Relaxed structures: Fm-3m Au(110) on P213 ZrOS(110)

4 cells of Au(110) on 1 of ZrOS(110), with [1-10] along [001]; the film is strained by −1.8% and −1.8% in the plane and +3.0% along its normal. The learned potential PET-MAD placed the film on the substrate, for up to three pairs of terminations. DFT then relaxed up to 6 Å on each side of the interface, with the rest of the substrate held and the rest of the film rigid, and the same atoms of each slab alone.

The interface (Au32O20S20Zr20), relaxed in r2SCAN+rVV10:
92
Lattice="5.708 0 0 0 8.0724 0 0 0 44.8" pbc="T T F"
S 5.125 6.307 6.604
S 0.274 2.587 7.097
O 2.346 5.165 7.375
Zr 4.727 0.52 7.623
O 3.213 1.991 7.916
Zr 3.85 4.045 7.935
Zr 1.07 5.971 8.647
O 0.639 8.054 8.645
Zr 1.822 1.511 9.35
O 5.167 4.804 9.312
S 3.314 7.425 9.401
S 2.386 4.021 10.044
S 5.21 2.026 10.652
O 2.308 1.268 11.366
Zr 4.704 4.633 11.359
S 0.479 6.715 11.361
Zr 3.876 0 11.935
O 3.394 6.054 12.126
O 0.54 4.036 12.617
Zr 1.022 2.018 12.808
O 5.168 0.764 13.38
S 3.327 3.367 13.38
Zr 1.832 5.482 13.38
S 2.381 0 14.049
S 5.235 6.054 14.73
Zr 4.686 0.572 15.398
S 0.473 2.687 15.398
O 2.314 5.291 15.398
Zr 3.876 4.036 15.971
O 3.394 2.018 16.162
O 0.54 0 16.653
Zr 1.022 6.054 16.844
Zr 1.832 1.446 17.417
O 5.168 4.8 17.417
S 3.327 7.404 17.417
S 2.381 4.036 18.085
S 5.235 2.018 18.766
O 2.314 1.254 19.435
Zr 4.686 4.609 19.435
S 0.473 6.723 19.435
Zr 3.876 0 20.007
O 3.394 6.054 20.198
O 0.54 4.036 20.689
Zr 1.026 2.025 20.867
O 5.161 0.779 21.439
S 3.334 3.369 21.455
Zr 1.838 5.476 21.464
S 2.366 0.006 22.147
S 5.217 6.094 22.741
Zr 4.68 0.565 23.451
S 0.506 2.659 23.456
O 2.266 5.264 23.488
Zr 3.918 4.088 24.07
O 3.477 2.028 24.277
O 0.407 0.04 24.853
Zr 0.925 6.054 24.895
Zr 1.842 1.452 25.363
O 5.151 4.847 25.38
S 3.219 7.397 25.489
S 2.228 3.959 26.132
Au 0.694 2.675 27.684
Au 3.666 2.808 27.764
Au 3.684 6.846 27.808
Au 0.801 6.887 27.83
Au 2.211 0.85 29.195
Au 5.057 0.878 29.185
Au 5.109 4.859 29.187
Au 2.227 4.901 29.276
Au 0.812 2.912 30.742
Au 3.666 2.906 30.747
Au 3.677 6.949 30.704
Au 0.799 6.953 30.774
Au 2.24 0.901 32.218
Au 5.091 0.892 32.214
Au 2.243 4.94 32.233
Au 5.09 4.929 32.241
Au 0.812 2.917 33.725
Au 3.666 2.917 33.725
Au 0.812 6.953 33.725
Au 3.666 6.953 33.725
Au 2.245 0.898 35.202
Au 5.099 0.898 35.202
Au 2.245 4.934 35.202
Au 5.099 4.934 35.202
Au 0.819 2.914 36.792
Au 3.673 2.914 36.792
Au 0.819 6.951 36.792
Au 3.673 6.951 36.792
Au 2.248 0.897 38.139
Au 5.102 0.897 38.139
Au 2.248 4.933 38.139
Au 5.102 4.933 38.139

The strained slab of Fm-3m Au(110) alone (Au32), relaxed in r2SCAN+rVV10:
32
Lattice="5.708 0 0 0 8.0724 0 0 0 24" pbc="T T F"
Au 0.821 2.923 6.873
Au 3.675 2.923 6.873
Au 0.821 6.96 6.873
Au 3.675 6.96 6.873
Au 2.247 0.905 8.213
Au 5.101 0.905 8.213
Au 2.247 4.942 8.213
Au 5.101 4.942 8.213
Au 0.818 2.924 9.79
Au 3.672 2.924 9.79
Au 0.818 6.96 9.79
Au 3.672 6.96 9.79
Au 2.244 0.906 11.242
Au 5.098 0.906 11.242
Au 2.244 4.942 11.242
Au 5.098 4.942 11.242
Au 0.817 2.924 12.761
Au 3.671 2.924 12.761
Au 0.817 6.96 12.761
Au 3.671 6.96 12.761
Au 2.25 0.905 14.237
Au 5.104 0.905 14.237
Au 2.25 4.941 14.237
Au 5.104 4.941 14.237
Au 0.823 2.921 15.828
Au 3.677 2.921 15.828
Au 0.823 6.957 15.828
Au 3.677 6.957 15.828
Au 2.253 0.903 17.174
Au 5.107 0.903 17.174
Au 2.253 4.939 17.174
Au 5.107 4.939 17.174
